Relaxed structures: amorphous Ge36Sb16Te31Se17

A learned potential made each cell by melting and quenching, and DFT then relaxed it at 0 K.

A cell of the glass, with its volume free (36 Ge, 16 Sb, 17 Se and 31 Te atoms), relaxed in r2SCAN+rVV10:
100
Lattice="14.4761 0 0 0 14.4761 0 0 0 14.4761" pbc="T T T"
Ge 4.952 10.263 0.172
Se 11.996 2.885 0.339
Te 7.977 3.818 0.631
Ge 10.841 0.764 0.745
Te 3.882 4.895 0.684
Sb 1.104 12.231 0.781
Te 1.847 0.389 1.039
Sb 1.224 4.068 1.298
Te 9.392 11.53 1.293
Te 7.749 7.767 1.404
Ge 2.814 9 1.525
Ge 13.07 12.246 1.686
Ge 8.825 1.658 1.963
Te 12.142 8.288 2.03
Ge 9.327 5.662 2.115
Te 4.855 12.524 2.11
Se 12.092 14.253 2.538
Ge 6.693 0.506 2.598
Ge 0.553 8.134 2.559
Ge 9.549 9.153 2.828
Te 4.442 7.73 3.138
Sb 2.476 11.233 3.116
Ge 0.521 5.75 3.328
Ge 12.757 10.477 3.419
Sb 12.436 4.965 3.619
Ge 2.009 1.105 3.674
Sb 6.656 11.132 3.747
Te 8.192 13.455 4.222
Te 9.7 2.484 4.297
Te 5.628 4.36 4.269
Se 13.266 2.583 4.431
Ge 8.36 4.805 4.473
Se 0.212 9.586 4.551
Ge 6.007 1.727 4.7
Te 0.343 13.753 4.789
Te 10.895 11.06 5.11
Te 3.939 0.267 5.317
Te 7.953 7.923 5.349
Se 1.68 5.044 5.354
Ge 3.701 8.981 5.482
Ge 1.057 2.581 5.583
Te 5.278 11.21 6.209
Te 12.238 5.962 6.261
Ge 5.57 7.569 6.551
Ge 12.023 3.004 6.673
Ge 5.704 5.054 6.847
Ge 12.191 9.47 6.907
Te 7.27 1.266 6.995
Te 11.534 14.179 7.102
Sb 8.284 4.403 7.313
Se 1.964 7.733 7.298
Ge 7.744 10.402 7.257
Ge 0.896 13.247 7.313
Ge 0.353 5.756 7.471
Ge 14.019 11.156 7.661
Se 14.296 2.701 7.908
Te 3.852 3.571 8.032
Sb 8.909 7.178 8.01
Ge 3.294 13.236 8.2
Ge 13.701 0.365 8.477
Ge 1.195 9.57 8.627
Se 6.589 8.426 8.676
Se 10.527 10.192 8.653
Te 7.672 12.811 8.712
Ge 5.751 2.033 8.992
Sb 10.377 13.045 9.495
Se 3.061 10.812 9.639
Se 12.749 7.584 9.847
Se 2.537 0.219 10.079
Te 13.532 11.889 10.144
Te 7.241 3.775 10.438
Te 10.069 1.382 10.536
Ge 0.433 8.198 10.532
Se 1.687 6.145 10.626
Ge 12.712 1.29 10.687
Ge 4.833 0.457 10.768
Te 12.577 3.985 10.773
Ge 11.76 9.715 10.788
Sb 4.961 5.347 10.874
Sb 5.838 12.42 11.071
Sb 8.6 7.135 11.529
Sb 1.747 11.899 11.707
Te 8.611 9.949 11.781
Ge 0.275 4.785 12.012
Se 1.575 2.842 12.382
Se 4.692 8.552 12.625
Se 13.469 0.148 12.672
Ge 3.794 3.723 12.739
Te 0.657 9.446 12.863
Sb 10.321 3.792 13.049
Te 7.625 13.373 13.013
Sb 11.043 13.655 12.985
Te 5.093 1.516 13.149
Sb 6.259 6.52 13.216
Se 4.016 12.117 13.228
Te 10.69 6.625 13.386
Ge 2.629 7.549 13.781
Ge 7.472 10.868 13.989
Sb 11.697 11.079 14.169
Te 14.141 5.948 14.287

A cell of the glass, with its volume free (36 Ge, 16 Sb, 17 Se and 31 Te atoms), relaxed in r2SCAN+rVV10:
100
Lattice="14.5021 0 0 0 14.5021 0 0 0 14.5021" pbc="T T T"
Se 1.204 2.854 0.015
Ge 11.891 13.462 0.293
Te 7.74 4.305 0.558
Sb 2.767 10.644 0.9
Sb 1.573 5.223 0.998
Te 11.393 1.528 1.069
Ge 6.8 12.333 1.14
Ge 4.965 7.207 1.176
Ge 12.635 9.301 1.322
Te 7.367 0.602 1.655
Sb 8.149 6.814 1.817
Ge 0.068 10.979 1.814
Ge 5.714 3.035 1.881
Se 2.846 8.33 1.954
Se 13.886 13.269 2.014
Se 3.962 5.076 2.171
Te 4.437 12.369 2.673
Sb 14.453 2.17 2.782
Te 10.857 6.08 2.764
Se 10.646 11.623 3.045
Ge 9.754 0.395 3.11
Se 0.08 4.737 3.081
Ge 8.23 11.753 3.204
Ge 11.865 8.366 3.488
Te 2.618 1.596 3.882
Ge 12.136 13.454 4.085
Ge 7.165 3.582 4.166
Ge 0.31 10.414 4.219
Te 7.927 9.347 4.252
Ge 5.49 0.206 4.461
Te 9.739 2.7 4.527
Te 14.17 7.893 4.649
Se 7.399 5.859 5.127
Ge 10.42 9.683 5.07
Ge 5.122 11.34 5.155
Te 7.83 13.358 5.239
Te 13.43 1.706 5.408
Ge 3.414 3.886 5.387
Te 2.621 10.205 5.489
Se 13.44 11.838 5.568
Ge 9.659 5.346 6.13
Te 5.724 2.39 6.191
Ge 2.002 12.939 6.199
Ge 1.352 1.043 6.267
Se 4.468 13.442 6.397
Ge 10.727 13.83 6.77
Te 13.064 5.167 6.934
Ge 8.931 1.861 7.12
Ge 10.54 11.309 7.062
Te 10.09 7.813 7.161
Te 2.335 7.031 7.323
Se 2.273 3.11 7.547
Ge 6.165 5.063 7.544
Ge 12.773 7.768 7.542
Ge 0.89 5.06 8.125
Sb 7.991 11.093 8.07
Te 6.184 7.796 8.282
Sb 11.483 2.221 8.445
Se 12.549 14.328 8.377
Te 8.565 4.277 8.526
Sb 14.327 10.428 8.468
Ge 2.4 12.784 8.722
Te 8.813 13.693 8.842
Se 11.795 10.711 9.082
Te 3.945 10.672 9.161
Ge 3.796 7.215 9.612
Te 3.85 0.29 9.719
Te 4.63 4.597 9.969
Te 14.405 2.126 10.196
Ge 12.275 7.745 10.202
Se 0.536 12.385 10.181
Te 0.434 8.442 10.554
Se 8.46 10.307 10.564
Ge 6.903 8.519 10.718
Sb 0.499 4.812 10.833
Ge 11.071 13.522 10.85
Te 10.393 1.697 11.055
Te 12.017 5.239 11.185
Sb 6.74 13.435 11.369
Sb 1.998 0.717 11.772
Te 8.329 6.535 11.769
Sb 3.058 10.659 11.83
Te 6.619 1.693 12.021
Sb 12.749 9.451 12.276
Sb 2.881 3.377 12.438
Ge 6.032 4.993 12.411
Ge 5.077 8.933 12.399
Ge 12.78 1.925 12.555
Se 13.191 13.981 12.724
Te 9.074 13.084 13.072
Se 4.277 6.754 13.2
Sb 4.917 12.399 13.391
Ge 8.875 1.226 13.89
Ge 4.828 2.116 13.971
Sb 11.763 5.502 14.105
Ge 9.65 7.233 14.098
Se 3.574 0.022 14.231
Sb 13.793 7.541 14.159
Te 6.683 9.667 14.315
Te 10.403 9.787 14.42

A cell of the glass, with its volume free (36 Ge, 16 Sb, 17 Se and 31 Te atoms), relaxed in r2SCAN+rVV10:
100
Lattice="14.4154 0 0 0 14.4154 0 0 0 14.4154" pbc="T T T"
Te 6.163 8.483 0.116
Ge 1.608 10.557 0.429
Sb 3.682 6.673 0.622
Se 9.863 7.83 0.672
Te 13.557 8.741 0.768
Sb 12.711 2.835 1.093
Te 1.018 4.842 1.095
Sb 7.627 14.001 1.08
Te 9.862 2.094 1.182
Ge 7.696 6.047 1.294
Ge 5.264 12.434 1.292
Te 12.425 12.398 1.44
Te 5.413 4.443 2.047
Ge 5.357 10.043 2.022
Te 8.883 11.394 2.131
Ge 0.605 12.356 2.129
Te 2.529 1.857 2.485
Te 2.958 9.134 2.466
Ge 9.209 4.38 2.596
Se 11.462 5.325 2.762
Se 3.844 12.921 3.159
Ge 10.799 0.102 3.268
Ge 0.654 0.222 3.347
Se 6.814 0.532 3.585
Ge 12.294 11.14 3.748
Sb 12.941 1.8 3.785
Te 7.775 7.203 3.753
Ge 6.975 10.765 3.823
Te 10.698 9.111 3.894
Se 0.198 10.927 4.13
Ge 5.732 5.691 4.324
Sb 0.109 6.821 4.341
Ge 3.132 3.373 4.598
Ge 5.793 12.902 4.556
Ge 8.978 0.954 4.845
Ge 8.719 3.38 4.855
Sb 11.691 6.631 5.047
Te 11.641 12.931 5.601
Te 0.671 4.334 5.686
Sb 4.179 7.37 5.675
Ge 1.498 14.292 5.703
Se 6.568 3.958 5.825
Ge 8.066 10.195 6.017
Se 10.704 3.782 6.153
Se 3.26 1.481 6.305
Te 2.651 12.01 6.286
Sb 0.722 8.706 6.531
Ge 9.442 12.124 6.837
Ge 2.55 5.757 7.019
Se 12.703 9.504 7.044
Ge 5.064 13.079 6.991
Se 5.905 10.655 7.193
Sb 8.149 0.066 7.283
Te 8.691 7.956 7.258
Te 14.119 0.531 7.489
Ge 6.124 6.166 7.766
Ge 1.719 2.277 8.357
Ge 10.269 3.512 8.548
Se 1.151 7.048 8.494
Te 4.054 4.257 8.554
Sb 10.502 0.792 8.77
Se 12.416 4.596 8.814
Ge 10.937 8.49 8.799
Ge 8.053 4.668 8.908
Ge 13.001 11.459 8.906
Te 10.239 11.151 9.215
Sb 1.67 12.788 9.381
Ge 6.314 10.778 9.696
Se 6.729 2.821 9.775
Te 3.514 10.611 9.888
Te 6.569 13.407 9.99
Te 2.872 0.759 10.343
Te 5.814 7.453 10.423
Ge 13.107 5.969 10.685
Sb 3.262 6.123 10.849
Te 13.848 9.625 10.892
Ge 7.99 5.925 11.047
Ge 9.623 0.786 11.324
Sb 13.513 1.16 11.302
Te 0.725 4.045 11.252
Se 9.244 7.977 11.265
Se 12.585 13.049 11.349
Ge 7.688 2.227 11.885
Se 11.314 2.334 12.03
Sb 0.488 12.045 12.02
Ge 4.739 10.339 12.409
Ge 6.766 12.742 12.542
Te 2.605 8.447 12.832
Te 4.506 4.665 12.917
Se 11.908 5.49 12.946
Ge 10.954 7.72 12.948
Te 9.45 13.11 12.894
Te 8.47 4.402 13.141
Ge 12.166 9.922 13.145
Te 5.887 0.933 13.277
Sb 0.013 6.675 13.512
Sb 2.085 2.999 13.554
Te 3.514 12.402 13.762
Te 14.241 0.784 14.084
Ge 8.638 9.768 14.224

A cell of the glass, with its volume free (36 Ge, 16 Sb, 17 Se and 31 Te atoms), relaxed in r2SCAN+rVV10:
100
Lattice="14.4495 0 0 0 14.4495 0 0 0 14.4495" pbc="T T T"
Te 13.864 6.344 0.182
Se 8.228 0.94 0.417
Ge 3.531 10.356 0.435
Ge 10.23 10.457 0.527
Ge 0.108 11.209 0.589
Te 10.058 7.803 0.875
Sb 2.111 6.86 1.066
Sb 13.38 3.497 1.163
Se 5.287 7.273 1.28
Se 1.732 0.565 1.544
Te 7.812 11.227 1.452
Ge 13.307 13.266 1.542
Ge 9.393 4.474 1.551
Se 11.88 1.277 1.878
Se 1.544 9.66 1.915
Sb 4.673 2.789 2.064
Sb 12.436 7.428 2.44
Te 11.638 11.334 2.589
Sb 9.484 1.995 2.709
Ge 11.62 4.877 2.671
Ge 5.558 5.329 2.692
Sb 7.77 8.541 3.085
Ge 9.373 12.868 3.116
Se 6.482 1.232 3.353
Te 1.083 4.034 3.36
Se 4.105 12.311 3.504
Ge 2.206 13.69 3.571
Te 7.777 5.635 4.084
Se 0.451 12.252 4.196
Ge 2.357 10.564 4.322
Sb 14.235 1.648 4.425
Se 4.075 6.104 4.44
Te 10.908 3.944 5.021
Te 0.544 7.702 5.146
Te 9.715 8.957 5.057
Te 5.601 9.331 5.109
Ge 3.623 3.55 5.23
Ge 9.06 11.539 5.295
Te 2.203 0.811 5.725
Ge 6.23 0.864 5.704
Ge 0.372 5.132 5.675
Ge 5.989 6.572 6.039
Se 12.094 14.074 6.065
Ge 6.704 11.504 6.205
Ge 4.815 13.263 6.307
Te 12.715 10.183 6.404
Te 8.742 0.526 6.544
Sb 13.122 3.245 6.613
Ge 10.956 12.092 6.823
Te 5.687 3.102 6.96
Te 2.304 4.53 7.361
Sb 2.18 8.021 7.445
Te 2.298 10.879 7.425
Te 8.951 5.231 7.751
Ge 14.255 11.624 7.995
Ge 13.68 14.286 8.013
Te 12.224 6.787 8.355
Se 7.616 8.688 8.627
Ge 6.986 11.024 8.62
Ge 3.552 1.255 8.727
Sb 10.332 2.901 8.658
Se 5.444 13.993 8.812
Ge 7.808 0.214 8.984
Ge 0.095 7.73 9.239
Ge 10.896 12.173 9.315
Ge 8.541 12.489 9.838
Se 11.951 14.245 9.848
Ge 11.987 4.648 9.926
Te 5.043 6.053 9.892
Sb 0.058 3.691 9.99
Te 1.946 13.685 10.009
Te 14.212 10.205 10.306
Te 4.887 10.898 10.295
Sb 7.788 5.393 10.359
Ge 5.967 8.455 10.409
Ge 11.449 10 10.503
Ge 9.289 7.783 10.613
Sb 8.188 2.264 10.67
Te 0.972 6.12 11.139
Te 3.911 2.517 11.215
Ge 1.922 0.909 11.941
Te 11.122 5.853 12.111
Se 8.195 12.51 12.195
Ge 5.9 1.001 12.295
Te 14.183 2.261 12.406
Te 7.452 8.515 12.601
Sb 9.925 1.101 12.767
Ge 6.179 11.194 12.821
Ge 11.617 10.972 12.885
Te 2.732 8.423 13.129
Sb 5.024 6.235 13.264
Se 1.952 11.777 13.392
Te 12.582 13.336 13.366
Te 7.482 4.682 13.658
Se 13.349 9.53 13.79
Sb 10.964 3.607 13.878
Se 4.959 13.756 13.933
Ge 2.622 14.04 13.955
Te 3.011 4.392 14.217
Ge 6.306 2.45 14.304

A cell of the glass, with its volume free (36 Ge, 16 Sb, 17 Se and 31 Te atoms), relaxed in r2SCAN+rVV10:
100
Lattice="14.4946 0 0 0 14.4946 0 0 0 14.4946" pbc="T T T"
Ge 8.402 0.487 0.012
Ge 6.593 4.698 0.126
Te 11.066 5.207 0.098
Se 1.134 13.785 0.104
Te 5.21 0.049 0.286
Ge 10.388 9.204 0.313
Ge 2.762 1.294 0.508
Te 14.282 9.962 0.748
Se 4.621 3.688 1.145
Se 0.273 3.747 1.311
Ge 7.119 6.886 1.269
Sb 0.397 7.275 1.539
Ge 7.946 11.97 1.721
Ge 10.731 7.27 1.837
Te 10.547 11.297 1.827
Te 4.757 7.648 1.914
Te 3.503 11.02 2.057
Ge 1.733 12.966 2.248
Ge 13.675 1.741 2.421
Te 8.576 14.491 2.735
Ge 6.318 1.543 3.105
Se 8.722 7.04 3.072
Se 11.768 3.116 3.328
Se 7.627 3.627 3.405
Te 2.788 0.481 3.52
Sb 12.786 7.548 3.544
Ge 4.761 5.271 3.657
Te 14.402 11.837 3.714
Ge 5.141 12.662 3.66
Se 6.876 10.771 3.803
Te 2.162 5.852 4.49
Ge 0.579 1.479 4.65
Te 11.493 13.854 4.766
Sb 2.701 8.656 4.853
Sb 13.013 4.962 4.975
Ge 10.832 1.934 5.372
Ge 14.028 13.813 5.423
Ge 4.354 3.22 5.59
Te 6.195 6.845 5.644
Ge 8.161 2.892 5.711
Te 3.471 11.896 5.717
Te 5.972 1.069 5.83
Te 10.349 5.478 5.968
Ge 7.472 10.926 6.128
Ge 2.16 2.295 6.41
Sb 9.063 8.8 6.399
Te 11.549 10.087 6.377
Sb 0.561 9.468 6.626
Se 8.291 13.103 6.821
Ge 4.366 8.203 6.938
Se 12.6 2.368 7.141
Ge 6.83 4.74 7.122
Ge 5.224 10.568 7.088
Te 14.25 6.867 7.323
Ge 11.003 12.78 7.451
Se 2.956 0.42 7.715
Ge 2.689 5.591 7.694
Te 14.002 12.842 7.93
Se 1.071 3.704 7.987
Se 4.682 3.942 7.975
Ge 11.274 0.843 8.53
Ge 10.065 4.623 8.494
Sb 11.982 8.129 8.712
Te 9.066 2.274 9.032
Sb 2.033 10.316 9.044
Se 7.997 5.794 9.063
Sb 0.939 0.549 9.235
Sb 9.024 8.517 9.303
Ge 5.551 11.55 9.314
Ge 7.754 12.739 9.265
Ge 3.825 8.297 9.362
Te 9.925 11.301 9.838
Te 11.93 5.438 10.169
Te 2.84 6.157 10.362
Te 5.54 1.085 10.527
Se 12.566 0.973 10.738
Te 5.751 9.371 10.795
Ge 4.402 13.281 10.764
Ge 7.957 0.057 11.047
Sb 12.65 10.202 11.016
Se 2.017 13.404 11.026
Te 0.727 8.902 11.158
Sb 10.995 13.724 12.037
Sb 9.959 6.585 12.132
Te 2.251 2.625 12.447
Te 5.503 5.512 12.372
Se 14.49 5.497 12.45
Te 7.563 12.184 12.532
Ge 11.927 2.72 12.613
Ge 11.806 8.447 12.88
Se 12.806 12.114 12.878
Sb 1.344 11.163 13.141
Ge 5.052 12.619 13.054
Ge 14.333 3.27 13.462
Sb 4.076 10.25 13.83
Te 8.466 3.102 13.908
Sb 3.183 5.048 13.872
Te 7.979 8.583 13.909
Ge 13.211 6.737 14.025
Te 11.399 0.735 14.446
